Relaxed structures: F-43m InAs(110) on P21/m PbTi3O7(100)

3 cells of InAs(110) on 2 of PbTi3O7(100), with [1-1-2] along [010]; the film is strained by +2.1% and +1.7% in the plane and −1.3% along its normal. The learned potential PET-MAD placed the film on the substrate, for up to three pairs of terminations. DFT then relaxed up to 6 Å on each side of the interface, with the rest of the substrate held and the rest of the film rigid, and the same atoms of each slab alone.

The strained slab of F-43m InAs(110) alone (33 As and 33 In atoms), relaxed in r2SCAN+rVV10:
66
Lattice="7.6159 0 0 0 10.7219 0 0 0 35.84" pbc="T T F"
As 1.398 0.149 7.087
As 3.936 3.724 7.087
As 6.475 7.297 7.086
In 1.631 2.672 7.806
In 4.17 6.245 7.807
In 6.708 9.819 7.805
As 5.046 0.269 9.447
In 5.079 2.933 9.354
As 7.585 3.843 9.447
In 0.001 6.506 9.352
As 2.507 7.416 9.447
In 2.539 10.079 9.352
As 1.277 0.249 11.532
As 3.814 3.824 11.533
As 6.354 7.399 11.533
In 1.293 2.923 11.582
In 3.832 6.497 11.582
In 6.371 10.072 11.581
As 5.062 0.269 13.672
In 5.088 2.935 13.672
As 7.601 3.842 13.672
In 0.011 6.509 13.672
As 2.524 7.417 13.672
In 2.55 10.083 13.672
As 1.254 0.269 15.796
In 1.28 2.935 15.796
As 3.793 3.842 15.796
In 3.819 6.509 15.796
As 6.332 7.417 15.796
In 6.358 10.083 15.796
As 5.062 0.269 17.92
In 5.088 2.935 17.92
As 7.601 3.842 17.92
In 0.011 6.509 17.92
As 2.524 7.417 17.92
In 2.55 10.083 17.92
As 1.254 0.269 20.043
In 1.28 2.935 20.044
As 3.793 3.842 20.043
In 3.819 6.509 20.044
As 6.332 7.417 20.043
In 6.358 10.083 20.044
As 5.062 0.269 22.167
In 5.088 2.935 22.168
As 7.601 3.842 22.167
In 0.011 6.509 22.168
As 2.524 7.417 22.167
In 2.55 10.083 22.168
As 1.276 0.25 24.309
In 1.293 2.925 24.259
As 3.815 3.824 24.309
In 3.831 6.498 24.259
As 6.354 7.398 24.309
In 6.37 10.072 24.259
As 5.045 0.27 26.392
As 7.583 3.844 26.392
As 2.506 7.418 26.392
In 5.078 2.933 26.488
In 0.001 6.506 26.488
In 2.54 10.081 26.488
In 1.63 2.672 28.033
In 4.169 6.246 28.033
In 6.707 9.82 28.033
As 1.397 0.15 28.754
As 3.935 3.724 28.754
As 6.474 7.298 28.754
